Relaxed surfaces of Ni8GeSi12Zn3 (I-4m2)

Miller indices refer to the conventional cell with roughly a = 7.7 Å, c = 10.8 Å. A slab's termination, or an adsorbate's site, needn't be the most stable one. Unless it was free, the lattice is the bulk crystal's, which may come from another functional.

A (101) slab (2 Ge, 16 Ni, 24 Si and 6 Zn atoms), relaxed in r2SCAN with the first 24 atoms held:
48
Lattice="7.6625 0 0 3.8294 6.637 0 0 0 24.979" pbc="T T F"
Si 0.002 0.001 10.134
Si 9.556 3.333 10.116
Si 7.663 6.611 10.116
Zn 5.728 3.308 10.15
Ni 1.898 1.096 10.812
Ni 5.768 1.005 10.941
Ni 7.704 4.449 10.863
Ni 3.753 4.494 10.941
Ge 3.833 2.214 11.699
Si 7.664 2.217 11.701
Si 5.75 5.531 11.701
Si 9.538 5.509 11.732
Zn 1.938 1.119 13.247
Si 5.773 1.095 13.282
Zn 7.664 4.426 13.263
Si 3.833 4.453 13.282
Ni 9.637 5.566 14.019
Ni 7.625 2.171 14.085
Ni 3.913 2.26 14.101
Ni 5.691 5.519 14.085
Si 0.004 0.002 14.827
Si 3.835 -0.001 14.825
Si 1.916 3.322 14.825
Si 5.791 3.344 14.794
Zn 3.839 2.217 7.1
Si 7.676 2.212 7.098
Si 5.752 5.543 7.098
Zn 9.596 5.542 7.161
Ni 5.81 3.356 7.765
Ni 0.067 0.039 7.888
Ni 9.531 3.294 7.885
Ni 7.616 6.609 7.885
Si 1.935 1.118 8.491
Si 5.762 1.128 8.497
Si 3.857 4.427 8.497
Si 7.657 4.422 8.519
Si 3.831 2.213 16.394
Si 7.664 2.205 16.399
Si 5.74 5.536 16.399
Zn 9.556 5.519 16.394
Ni 5.729 3.309 17.098
Ni 0.04 0.023 17.159
Ni 3.766 0.059 17.153
Ni 1.933 3.233 17.153
Si 5.737 1.103 17.74
Si 3.822 4.418 17.74
Si 1.903 1.099 17.846
Ge 7.665 4.427 17.931

A (213) slab (5 Ge, 40 Ni, 60 Si and 15 Zn atoms), relaxed in r2SCAN with the first 48 atoms held:
120
Lattice="7.6625 0 0 -3.8294 16.7039 0 0 0 25.8477" pbc="T T F"
Si 5.727 1.313 10.716
Si 0.004 9.638 10.746
Zn 3.835 9.67 10.738
Zn 1.899 1.323 10.757
Ni -1.854 8.33 11.012
Ni 3.757 16.631 11.046
Ni 0.045 16.702 10.99
Ni 1.862 8.349 11.091
Si 0.004 7.033 11.36
Si 3.835 7.036 11.359
Si -1.909 15.385 11.362
Si 1.879 15.394 11.4
Si 0.004 4.427 11.974
Si 3.835 4.395 11.981
Zn -1.891 12.742 11.962
Si 1.943 12.752 12.004
Ni 5.731 3.126 12.199
Ni 0.083 11.365 12.327
Ni 3.795 11.453 12.345
Ni 1.939 3.162 12.353
Ge 0.004 1.757 12.603
Si 3.835 1.754 12.604
Si -1.913 10.109 12.6
Si 1.961 10.1 12.563
Si 1.897 7.467 13.202
Zn 5.732 7.476 13.243
Zn 0.006 15.824 13.224
Si 3.837 15.792 13.232
Ni 3.757 6.081 13.532
Ni 0.045 6.152 13.476
Ni 1.979 14.484 13.498
Ni -1.968 14.503 13.577
Si 5.754 4.835 13.848
Si 0.006 13.19 13.845
Si 3.837 13.186 13.846
Si 1.879 4.844 13.886
Zn 5.771 2.192 14.448
Si 1.943 2.202 14.49
Si 0.006 10.549 14.467
Si 3.837 10.581 14.46
Ni 1.901 9.28 14.685
Ni 0.083 0.815 14.813
Ni 3.795 0.903 14.831
Ni -1.89 9.316 14.839
Si -1.868 16.254 15.049
Si 0.006 7.908 15.09
Ge 3.837 7.911 15.089
Si 1.92 16.263 15.086
Si 1.921 0.344 7.193
Si -0.034 8.68 7.194
Si 3.821 8.739 7.164
Zn 5.764 0.254 7.273
Ni 1.892 7.489 7.309
Ni 5.73 7.41 7.439
Ni -0.068 15.653 7.428
Ge 3.794 5.982 7.538
Ni 3.931 15.667 7.48
Si -1.904 14.324 7.608
Si 1.94 14.421 7.636
Si 0.006 6.164 7.711
Zn -0.003 3.578 8.127
Zn 1.9 11.926 8.108
Si -1.939 11.909 8.199
Si 3.842 3.545 8.272
Ni 1.985 2.216 8.519
Ni 3.881 10.577 8.498
Ni 5.687 2.202 8.644
Ni -0.09 10.472 8.591
Si 3.811 0.854 8.778
Si 0.032 0.951 8.767
Si -1.968 9.199 8.847
Si 1.919 9.279 8.8
Zn 1.942 6.556 9.495
Si 5.741 6.554 9.52
Si 0.001 14.92 9.515
Si 3.811 14.888 9.545
Ni -1.942 13.689 9.813
Ni 3.901 5.236 9.922
Ni -0.05 5.265 9.884
Ni 1.921 13.664 9.905
Si 5.751 3.95 10.055
Si 1.941 3.952 10.077
Ge -0.036 12.285 10.086
Si 3.863 12.295 10.096
Zn -0.004 5.289 15.738
Zn 1.896 13.639 15.744
Si -1.897 13.651 15.739
Si 3.83 5.281 15.758
Ni -0.064 12.26 15.922
Ni 1.977 3.942 15.964
Ni 5.679 3.98 15.964
Ni 3.897 12.312 15.953
Si -0.029 2.695 16.293
Si 3.858 2.664 16.342
Si 1.902 11.039 16.329
Si -1.913 11.032 16.376
Si 3.836 0.039 16.973
Zn 1.925 8.33 16.963
Si -1.911 8.376 17.016
Si -3.806 16.7 16.973
Ni -1.904 15.426 17.244
Ni 3.918 6.985 17.326
Ni -0.078 7.051 17.322
Ni 1.938 15.474 17.3
Si 1.916 5.755 17.516
Si 3.84 14.112 17.505
Si 5.767 5.653 17.596
Ge 0.026 14.025 17.72
Si 5.754 3.179 18.143
Si -0.005 11.504 18.135
Zn 1.906 3.279 18.27
Zn 3.844 11.646 18.29
Ni -0.045 1.787 18.366
Ni 3.876 1.798 18.42
Ni -1.87 10.149 18.436
Ni 1.867 10.213 18.443
Si 1.916 0.619 18.603
Si 0.019 8.887 18.65
Si 3.82 8.974 18.595
Si 5.752 0.55 18.676

A (301) slab (5 Ge, 40 Ni, 60 Si and 15 Zn atoms), relaxed in r2SCAN with the first 48 atoms held:
120
Lattice="7.6644 0 0 3.8322 16.6964 0 0 0 25.7936" pbc="T T F"
Zn 3.832 7.002 10.714
Zn 7.664 7.029 10.72
Si 5.771 15.382 10.697
Si 9.557 15.382 10.697
Ni 3.832 16.677 10.925
Ni 1.933 8.414 11.047
Ni 5.731 8.414 11.047
Ni 7.664 16.632 10.998
Si 1.918 1.316 11.344
Si 5.746 1.316 11.344
Si 7.664 9.609 11.328
Si 3.832 9.665 11.342
Si 1.893 3.948 11.986
Si 5.771 3.948 11.986
Zn 3.832 12.328 11.97
Si 7.664 12.301 11.963
Ni 7.664 5.2 12.275
Ni 5.847 13.66 12.284
Ni 9.482 13.66 12.284
Ni 3.832 5.208 12.36
Si 1.914 6.59 12.582
Si 5.751 6.59 12.582
Ge 3.832 14.937 12.585
Si 7.664 14.994 12.598
Zn 3.832 0.877 13.206
Zn 7.664 0.85 13.2
Si 5.725 9.231 13.184
Si 9.604 9.231 13.184
Ni 7.664 10.525 13.412
Ni 1.899 2.263 13.533
Ni 5.765 2.263 13.533
Ni 3.832 10.48 13.485
Si 3.832 3.457 13.815
Si 7.664 3.513 13.828
Si 5.746 11.861 13.83
Si 9.583 11.861 13.83
Si 3.832 6.149 14.45
Zn 7.664 6.176 14.456
Si 5.771 14.492 14.472
Si 9.557 14.492 14.472
Ni 2.015 7.508 14.77
Ni 5.65 7.508 14.77
Ni 7.664 15.744 14.761
Ni 3.832 15.752 14.847
Si 1.918 0.438 15.069
Si 5.746 0.438 15.069
Si 3.832 8.842 15.085
Ge 7.664 8.785 15.071
Si 5.742 16.411 7.108
Si 9.586 16.411 7.108
Si 3.832 7.938 7.195
Zn 7.664 7.999 7.248
Ni 3.832 0.973 7.268
Ni 7.664 1.01 7.407
Ni 5.663 9.281 7.479
Ni 9.665 9.282 7.479
Ge 7.664 10.643 7.512
Si 1.918 2.307 7.669
Si 5.746 2.307 7.67
Si 3.832 10.544 7.716
Si 1.884 4.716 8.127
Si 5.78 4.716 8.126
Zn 3.832 13.201 8.163
Zn 7.665 13.179 8.151
Ni 3.832 6.02 8.402
Ni 7.664 5.987 8.498
Ni 5.762 14.635 8.583
Ni 9.567 14.635 8.583
Si 3.832 15.831 8.725
Si 7.665 15.879 8.739
Si 1.932 7.363 8.801
Si 5.733 7.363 8.801
Zn 3.832 1.797 9.48
Si 7.664 1.799 9.502
Si 5.759 10.164 9.528
Si 9.57 10.164 9.528
Ni 3.833 11.405 9.809
Ni 1.827 3.097 9.897
Ni 5.838 3.097 9.897
Ni 7.664 11.414 9.895
Ge 3.833 4.373 10.057
Si 7.665 4.418 10.091
Si 5.744 12.785 10.066
Si 9.585 12.785 10.066
Si 1.916 3.035 15.733
Si 5.746 3.035 15.732
Zn 3.832 11.397 15.723
Zn 7.664 11.387 15.692
Ni 7.663 4.296 15.949
Ni 3.831 4.352 15.87
Ni 5.76 12.796 15.926
Ni 9.568 12.796 15.926
Si 1.907 5.668 16.297
Si 5.756 5.668 16.297
Si 3.832 13.96 16.311
Si 7.664 14.007 16.342
Si 1.931 8.407 16.985
Si 5.732 8.407 16.985
Si 3.832 16.621 16.978
Zn 7.664 16.671 16.993
Ni 1.821 1.28 17.248
Ni 5.843 1.281 17.248
Ni 3.832 9.648 17.331
Ni 7.664 9.658 17.358
Si 7.664 2.624 17.542
Si 5.752 11.028 17.545
Si 9.577 11.028 17.545
Ge 3.832 2.615 17.677
Zn 3.832 5.164 18.174
Zn 7.664 5.151 18.206
Si 5.742 13.445 18.164
Si 9.586 13.445 18.164
Ni 1.916 6.656 18.373
Ni 5.748 6.656 18.373
Ni 3.832 14.793 18.379
Ni 7.664 14.732 18.462
Si 5.744 16.051 18.58
Si 9.585 16.051 18.58
Si 3.832 7.806 18.672
Si 7.664 7.811 18.667

A (112) slab (3 Ge, 24 Ni, 36 Si and 9 Zn atoms), relaxed in r2SCAN:
72
Lattice="7.6625 0 0 0 10.8391 0 0 0 25.5556" pbc="T T F"
Si 1.913 8.186 7.185
Si 5.757 8.196 7.186
Ni 0.047 9.412 7.242
Ni 3.789 9.41 7.176
Si 1.911 10.77 7.22
Zn 5.755 10.766 7.259
Zn 7.637 2.868 8.821
Si 3.811 0.087 8.89
Si 0.017 0.187 8.908
Ni 1.973 1.479 8.914
Ge 3.789 5.289 8.871
Ni 1.895 6.769 8.931
Si 3.842 2.776 8.998
Si 0.007 5.405 9.042
Ni 5.734 6.708 8.964
Si 7.635 8.003 8.973
Si 3.831 8.053 8.954
Ni 5.685 1.422 9.1
Si 5.717 8.117 10.826
Ni 7.6 9.405 10.798
Ni 3.881 9.49 10.754
Zn 1.898 10.831 10.802
Si 5.743 10.816 10.84
Si 1.939 2.744 10.856
Si 5.739 2.737 10.904
Zn 1.932 5.401 10.899
Si 5.734 5.408 10.876
Si 1.93 8.131 10.854
Ni 3.894 4.026 11.025
Ni 7.598 4.051 10.979
Ni 5.731 1.346 12.743
Ni 5.819 6.832 12.707
Ni 1.946 1.346 12.813
Si 3.839 2.615 12.778
Si 0.007 2.663 12.778
Si 0.007 5.467 12.778
Si 3.839 5.527 12.778
Ni 1.859 6.832 12.849
Si 0.007 8.135 12.778
Zn 3.839 8.174 12.778
Ge 0.007 10.792 12.778
Si 3.839 10.789 12.778
Ni 3.784 4.026 14.531
Ni 0.079 4.051 14.577
Si 1.938 2.737 14.651
Si 5.738 2.744 14.7
Si 1.944 5.408 14.679
Zn 5.745 5.401 14.657
Si 1.961 8.117 14.73
Si 5.747 8.131 14.701
Si 1.935 10.816 14.716
Ni 0.078 9.405 14.758
Ni 3.796 9.49 14.802
Zn 5.78 10.831 14.753
Ni 1.993 1.422 16.456
Si 0.008 5.405 16.513
Si 7.661 0.187 16.648
Ni 5.705 1.479 16.641
Si 3.835 2.776 16.558
Ni 1.943 6.708 16.592
Ni 5.782 6.769 16.625
Si 0.043 8.003 16.583
Si 3.846 8.053 16.601
Si 3.867 0.087 16.666
Zn 0.041 2.868 16.734
Ge 3.888 5.289 16.685
Ni 7.63 9.412 18.314
Zn 1.922 10.766 18.296
Si 5.767 10.77 18.336
Si 1.92 8.196 18.369
Si 5.765 8.186 18.371
Ni 3.888 9.41 18.38

A (213) slab (5 Ge, 40 Ni, 60 Si and 15 Zn atoms), relaxed in r2SCAN with the first 44 atoms held:
120
Lattice="7.6625 0 0 -3.8294 16.7039 0 0 0 27.0517" pbc="T T F"
Si 0.004 7.033 11.36
Si 3.835 7.036 11.359
Si -1.909 15.385 11.362
Si 1.879 15.394 11.4
Si 0.004 4.427 11.974
Si 3.835 4.395 11.981
Zn -1.891 12.742 11.962
Si 1.943 12.752 12.004
Ni 5.731 3.126 12.199
Ni 0.083 11.365 12.327
Ni 3.795 11.453 12.345
Ni 1.939 3.162 12.353
Ge 0.004 1.757 12.603
Si 3.835 1.754 12.604
Si -1.913 10.109 12.6
Si 1.961 10.1 12.563
Si 1.897 7.467 13.202
Zn 5.732 7.476 13.243
Zn 0.006 15.824 13.224
Si 3.837 15.792 13.232
Ni 3.757 6.081 13.532
Ni 0.045 6.152 13.476
Ni 1.979 14.484 13.498
Ni -1.968 14.503 13.577
Si 5.754 4.835 13.848
Si 0.006 13.19 13.845
Si 3.837 13.186 13.846
Si 1.879 4.844 13.886
Zn 5.771 2.192 14.448
Si 1.943 2.202 14.49
Si 0.006 10.549 14.467
Si 3.837 10.581 14.46
Ni 1.901 9.28 14.685
Ni 0.083 0.815 14.813
Ni 3.795 0.903 14.831
Ni -1.89 9.316 14.839
Si -1.868 16.254 15.049
Si 0.006 7.908 15.09
Ge 3.837 7.911 15.089
Si 1.92 16.263 15.086
Si 3.837 5.242 15.718
Zn 0.006 5.274 15.71
Si -1.932 13.62 15.688
Zn 1.903 13.63 15.729
Si 1.936 0.3 7.162
Zn 5.771 0.208 7.261
Ni -0.056 15.612 7.41
Ni 3.94 15.621 7.458
Si -1.893 14.295 7.594
Si 1.949 14.374 7.622
Zn 1.917 11.893 8.133
Si -1.937 11.925 8.195
Zn 0.013 3.425 8.432
Si 3.851 3.447 8.397
Ni 2 2.134 8.55
Ni 3.925 10.525 8.527
Ni -0.115 10.432 8.609
Ni 5.694 2.119 8.697
Si 3.821 0.808 8.762
Si 0.048 0.863 8.762
Si -1.949 9.085 8.917
Si 1.914 9.337 8.907
Zn 1.93 6.645 9.39
Si 5.741 6.628 9.491
Si 0.013 14.902 9.507
Si 3.811 14.872 9.538
Ni -1.94 13.685 9.813
Ni -0.053 5.314 9.899
Ni 3.893 5.259 9.869
Ni 1.931 13.647 9.906
Si 1.928 4.009 10.023
Si 5.759 3.971 10.024
Ge -0.035 12.268 10.068
Si 3.875 12.262 10.072
Si -0.006 9.628 10.722
Zn 3.847 9.654 10.725
Zn 1.898 1.309 10.781
Si 5.734 1.292 10.776
Ni 3.762 16.623 11.027
Ni 0.045 16.688 10.96
Ni -1.848 8.345 11.089
Ni 1.863 8.352 11.079
Ni -0.08 12.24 15.939
Ni 1.977 3.941 15.965
Ni 3.886 12.278 15.987
Ni 5.694 3.959 16.088
Si 0.006 2.658 16.32
Si 3.835 2.636 16.359
Si -1.912 10.996 16.447
Si 1.878 11.009 16.386
Si 3.835 0.031 16.983
Si -1.908 8.385 17.008
Zn 1.925 8.379 16.957
Si 3.833 16.695 16.971
Ni 3.902 6.989 17.206
Ni -0.059 7.074 17.224
Ni -1.917 15.401 17.22
Ni 1.923 15.452 17.298
Si 3.831 14.105 17.479
Si 1.902 5.77 17.56
Si 5.778 5.75 17.559
Ge 0.005 13.999 17.71
Si 5.751 3.117 18.237
Zn 1.881 3.151 18.239
Si -0.014 11.473 18.164
Zn 3.822 11.488 18.265
Ni -0.063 1.742 18.452
Ni 3.864 1.792 18.505
Ni -1.85 10.036 18.523
Ni 1.82 10.116 18.545
Si 1.909 0.544 18.621
Si 5.73 0.507 18.717
Si 3.821 8.778 18.822
Si 0.011 8.691 18.862
Si -0.01 6.28 19.411
Si 3.856 6.341 19.413
Ni 5.725 4.957 19.642
Ni 1.955 5.074 19.711
Si 3.822 3.71 19.824
Ge 0.005 3.62 20.035

A (111) slab (5 Ge, 40 Ni, 60 Si and 15 Zn atoms), relaxed in r2SCAN with the first 44 atoms held:
120
Lattice="10.8391 0 0 5.4195 12.1137 0 0 0 26.1188" pbc="T T F"
Si 2.743 2.42 11.211
Si 5.42 2.42 11.211
Si 8.097 2.42 11.211
Ge 10.839 2.42 11.211
Si 8.129 8.425 11.185
Si 5.42 8.491 11.182
Si 10.839 8.462 11.24
Si 13.549 8.528 11.237
Ni 6.762 0.67 11.837
Ni 3.995 6.728 11.773
Ni 1.424 0.609 11.898
Ni 9.496 6.716 11.858
Si 2.71 4.841 12.426
Si 8.129 4.844 12.42
Zn 10.839 4.817 12.41
Zn 5.42 4.867 12.435
Si 5.416 10.899 12.423
Si 8.129 10.899 12.423
Si 10.842 10.899 12.423
Zn 13.549 10.899 12.423
Ni 6.844 9.076 12.947
Ni 4.077 2.968 12.987
Ni 12.182 9.014 13.008
Ni 9.415 2.956 13.072
Si 5.42 1.222 13.605
Si 8.129 1.156 13.608
Ge 5.42 7.264 13.634
Si 8.162 7.264 13.634
Si 10.839 7.264 13.634
Si 13.516 7.264 13.634
Si 10.839 1.193 13.664
Si 2.71 1.259 13.66
Ni 9.415 11.572 14.197
Ni 6.844 5.453 14.321
Ni 12.182 5.515 14.26
Ni 14.916 11.561 14.282
Zn 2.71 3.63 14.846
Si 5.416 3.63 14.846
Si 8.129 3.63 14.846
Si 10.842 3.63 14.846
Zn 5.42 9.662 14.834
Si 8.129 9.685 14.849
Si 13.549 9.688 14.843
Zn 10.839 9.711 14.858
Ni 1.311 2.863 7.137
Ni 6.855 2.809 7.17
Zn 2.903 1.071 7.504
Si 8.303 1.128 7.618
Si 13.401 7.114 7.641
Zn 10.895 7.26 7.566
Si 10.843 1.131 7.67
Si 5.486 1.151 7.727
Si 8.358 7.283 7.793
Zn 4.953 7.573 7.777
Ni 12.379 11.455 8.15
Ni 9.527 5.407 8.215
Ni 6.823 11.444 8.211
Ni 3.979 5.41 8.3
Ge 10.782 9.697 8.647
Si 2.722 3.577 8.725
Si 5.408 3.623 8.729
Si 10.84 3.624 8.734
Si 13.688 9.584 8.665
Si 8.208 9.707 8.733
Si 8.168 3.653 8.751
Si 5.414 9.772 8.773
Ni 6.763 7.94 9.327
Ni 4.079 1.832 9.479
Ni 9.439 1.861 9.469
Ni 12.227 7.88 9.519
Si 5.444 6.024 9.982
Zn 8.09 6.037 10.026
Si 10.834 6.021 10.022
Si 13.506 6.047 10.013
Zn 10.872 12.033 9.984
Zn 5.444 12.107 10.023
Si 8.146 12.092 10.016
Si 13.564 12.098 10.004
Ni 12.271 4.211 10.548
Ni 6.761 4.145 10.579
Ni 14.913 10.226 10.579
Ni 9.424 10.22 10.686
Ni 6.824 1.823 15.389
Ni 9.478 7.795 15.431
Ni 1.328 1.764 15.464
Ni 3.974 7.808 15.495
Si 2.673 0.006 16.048
Ge 5.387 0.027 16.051
Si 8.145 -0.001 16.06
Si 2.74 5.972 16.088
Si 5.4 6.052 16.092
Si 10.841 6.054 16.076
Si 5.45 12.107 16.08
Si 8.105 6.129 16.168
Ni 9.444 4.302 16.516
Ni 4.148 4.224 16.613
Ni 6.805 10.313 16.59
Ni 12.201 10.342 16.766
Si 2.74 2.469 17.332
Si 8.166 2.476 17.27
Si 10.88 8.365 17.286
Si 5.473 8.474 17.313
Si 13.519 8.455 17.32
Zn 10.998 2.577 17.458
Zn 8.221 8.49 17.515
Zn 5.621 2.449 17.579
Ni 9.513 0.644 17.746
Ni 12.235 6.585 17.803
Ni 3.94 0.583 17.883
Ni 6.671 6.561 17.871
Ni 9.925 10.22 18.061
Si 2.769 4.79 18.413
Si 8.079 4.789 18.36
Si 5.489 11.004 18.4
Si 7.903 11.075 18.448
Si 5.29 4.878 18.461
Si 13.588 11.074 18.486
Ge 10.719 4.894 18.576
Si 11.329 11.812 18.634
Ni 14.896 9.325 18.849

A (310) slab (5 Ge, 40 Ni, 60 Si and 15 Zn atoms), relaxed in r2SCAN with the first 44 atoms held:
120
Lattice="10.8338 0 0 -5.4169 12.1184 0 0 0 26.0834" pbc="T T F"
Si 0 0.029 11.233
Si -2.708 6.059 11.248
Si 0.058 6.059 11.248
Zn 2.708 6.059 11.248
Si 5.359 6.059 11.248
Si -2.708 12.117 11.245
Si 8.125 0.002 11.251
Si 0 12.089 11.262
Ni 9.549 1.823 11.837
Ni 6.729 7.784 11.822
Ni 4.104 1.787 11.947
Ni 1.285 7.893 11.859
Si 0 3.621 12.43
Si 2.708 3.639 12.458
Si 8.125 3.633 12.461
Si 5.417 3.65 12.489
Zn -2.736 9.695 12.459
Si 0 9.695 12.459
Zn 2.736 9.695 12.459
Ge 5.417 9.695 12.459
Ni -1.312 5.484 12.972
Ni 4.132 5.448 13.082
Ni 1.285 11.496 13.06
Ni -4.104 11.606 13.096
Si -0.058 1.212 13.671
Si 2.708 1.212 13.671
Si 5.475 1.212 13.671
Zn 8.125 1.212 13.671
Si 5.417 7.242 13.686
Si -2.708 7.273 13.674
Si 0 7.3 13.657
Si 2.708 7.27 13.668
Ni 1.312 2.936 14.246
Ni 6.702 3.046 14.283
Ni -1.285 9.094 14.261
Ni 4.104 9.058 14.371
Ge 0 4.847 14.883
Zn 2.681 4.847 14.883
Si 5.417 4.847 14.883
Zn 8.153 4.847 14.883
Si -2.708 10.904 14.885
Si 0 10.892 14.854
Si 2.708 10.91 14.882
Si 5.417 10.921 14.912
Ni 6.74 5.178 7.248
Ni 4.134 11.681 7.212
Si 6.075 1.945 7.398
Ge -0.146 7.402 7.537
Si 0.133 1.308 7.617
Si 2.505 1.411 7.647
Si 5.64 7.125 7.649
Zn -2.696 7.183 7.644
Si 8.287 1.296 7.713
Ni 4.499 0.543 7.941
Zn 2.276 6.903 7.856
Ni 4.169 3.037 8.08
Ni -1.171 3.111 8.232
Ni 6.684 9.021 8.327
Ni 1.328 9.08 8.354
Zn -2.616 10.959 8.573
Si 0.101 4.951 8.738
Si 2.745 4.718 8.832
Si -0.007 10.827 8.791
Si 2.702 10.876 8.753
Si 5.529 10.916 8.75
Si 5.387 4.821 8.899
Si 8.208 4.805 8.897
Ni 4.122 6.661 9.348
Ni 6.706 0.545 9.38
Ni 1.313 0.605 9.525
Ni -1.314 6.657 9.582
Si 0.02 2.426 10.011
Zn 2.763 2.422 10.036
Ge 5.417 2.4 10.048
Zn 8.135 2.445 10.012
Si -2.697 8.533 10.019
Si 2.755 8.49 10.049
Si 5.365 8.45 10.017
Si -0.039 8.5 10.054
Ni 4.115 10.355 10.547
Ni 1.289 4.227 10.642
Ni -1.305 10.316 10.648
Ni 6.729 4.319 10.719
Ni 4.098 0.615 15.429
Ni 6.678 6.642 15.486
Ni 1.3 6.766 15.492
Ni 9.525 0.563 15.552
Si -0.032 2.371 16.067
Si 2.703 2.363 16.128
Si 8.15 2.407 16.093
Si 5.36 2.46 16.068
Zn -2.684 8.425 16.1
Si -0.068 8.463 16.149
Si 2.698 8.493 16.073
Si 5.462 8.476 16.155
Ni 1.317 10.212 16.543
Ni -4.088 10.303 16.602
Ni -1.246 4.225 16.718
Ni 4.045 4.25 16.735
Si -2.654 6.063 17.323
Si 2.686 6.157 17.294
Si 5.387 6.101 17.358
Si 5.388 12.008 17.424
Si 0.1 6.048 17.469
Zn -2.591 12.008 17.455
Zn 2.789 11.996 17.523
Ge -0.021 12.029 17.608
Ni 1.207 1.755 17.798
Ni 6.739 1.883 17.8
Ni 4.032 7.938 17.843
Ni -1.282 7.852 17.998
Zn 2.209 3.939 18.279
Si 5.46 3.649 18.385
Si 8.173 3.582 18.409
Si -2.831 9.55 18.405
Si 2.597 9.63 18.418
Si -0.18 3.345 18.533
Si 0.134 9.595 18.485
Si 5.466 9.681 18.467
Ni 6.818 5.296 18.915

A (114) slab (5 Ge, 40 Ni, 60 Si and 15 Zn atoms), relaxed in r2SCAN with the first 40 atoms held:
120
Lattice="10.8391 0 0 5.4195 12.1173 0 0 0 27.1704" pbc="T T F"
Ni 6.762 6.619 11.712
Ni 12.264 6.704 11.7
Ni 9.496 0.622 11.835
Ni 3.995 0.683 11.774
Si 8.129 2.393 12.322
Si 2.71 2.445 12.426
Si 5.42 2.449 12.359
Si 10.839 2.39 12.388
Si 5.423 8.478 12.374
Zn 8.129 8.478 12.374
Si 10.836 8.478 12.374
Si 13.549 8.478 12.374
Ni 4.077 4.216 12.912
Ni 9.415 4.156 12.973
Ni 6.762 10.337 13.036
Ni 12.264 10.252 13.048
Zn 10.839 6.042 13.56
Si 2.71 6.051 13.587
Zn 5.42 6.066 13.61
Si 8.129 6.057 13.584
Si 5.42 12.113 13.585
Si 8.097 12.113 13.585
Ge 10.839 12.113 13.585
Si 13.582 12.113 13.585
Ni 1.343 1.771 14.134
Ni 6.844 1.856 14.122
Ni 3.995 7.952 14.197
Ni 9.496 7.891 14.258
Si 8.129 9.663 14.745
Zn 2.71 3.63 14.797
Si 5.416 3.63 14.797
Si 8.129 3.63 14.797
Si 10.842 3.63 14.797
Si 5.42 9.718 14.782
Si 10.839 9.659 14.811
Si 13.549 9.714 14.848
Ni 14.916 11.486 15.335
Ni 9.415 11.425 15.396
Ni 6.844 5.404 15.471
Ni 12.182 5.489 15.459
Ni 9.548 10.345 7.126
Si 10.515 6.436 7.544
Si 5.394 0.008 7.729
Si 5.433 6.141 7.668
Si 8.118 6.074 7.657
Si 8.229 12.042 7.684
Zn 12.726 5.518 7.843
Ni 6.775 7.836 8.235
Ni 12.069 7.941 8.196
Ni 4.021 1.699 8.321
Zn 5.456 3.64 8.586
Ge 5.309 9.713 8.604
Si 8.108 9.655 8.712
Si 2.753 3.51 8.793
Si 8.036 3.849 8.758
Si 10.88 9.738 8.783
Si 13.594 9.657 8.758
Zn 10.501 3.363 8.903
Ni 3.996 5.48 9.309
Ni 6.79 11.492 9.335
Ni 12.31 11.479 9.335
Ni 9.463 5.534 9.473
Zn 8.319 1.311 9.719
Si 13.521 7.287 9.812
Si 10.884 1.132 9.995
Si 2.647 1.154 9.996
Si 5.53 1.194 9.961
Si 5.386 7.258 9.957
Si 8.125 7.319 9.99
Si 10.817 7.313 9.975
Ni 9.496 9.088 10.515
Ni 1.385 2.964 10.623
Ni 6.771 3.059 10.591
Ni 14.836 8.945 10.625
Si 2.731 4.814 11.132
Si 5.392 4.854 11.106
Si 8.137 10.877 11.148
Si 13.59 10.868 11.142
Si 8.087 4.842 11.198
Ge 10.86 4.844 11.204
Zn 5.381 10.83 11.151
Zn 10.863 10.929 11.174
Si 2.736 1.229 16.007
Zn 5.461 1.163 16.004
Si 8.169 1.192 16.023
Zn 10.835 1.251 16.037
Ge 5.424 7.232 16.026
Si 8.13 7.277 16.006
Si 10.835 7.253 16.038
Si 13.492 7.266 15.999
Ni 9.425 3.108 16.504
Ni 12.2 9.092 16.542
Ni 4.114 3.021 16.621
Ni 6.797 9.117 16.593
Si 2.74 4.799 17.185
Si 10.792 4.847 17.232
Si 8.096 10.914 17.198
Si 10.93 10.916 17.228
Si 5.476 11.012 17.176
Si 5.401 4.844 17.301
Si 8.151 4.832 17.302
Zn 13.744 10.79 17.467
Ni 9.424 6.64 17.738
Ni 3.954 6.594 17.753
Ni 1.426 0.616 17.851
Ni 6.88 0.623 17.86
Zn 4.885 8.875 18.182
Si 8.282 8.523 18.287
Si 2.766 2.446 18.429
Si 5.465 2.399 18.387
Si 8.205 2.405 18.362
Si 13.38 8.224 18.38
Ge 10.726 2.39 18.523
Zn 10.908 8.466 18.504
Ni 12.224 4.173 18.829
Ni 6.797 4.103 18.9
Ni 9.454 10.356 18.897
Si 2.828 0.029 19.489
Si 10.846 12.079 19.461
Ni 4.146 1.731 20.04
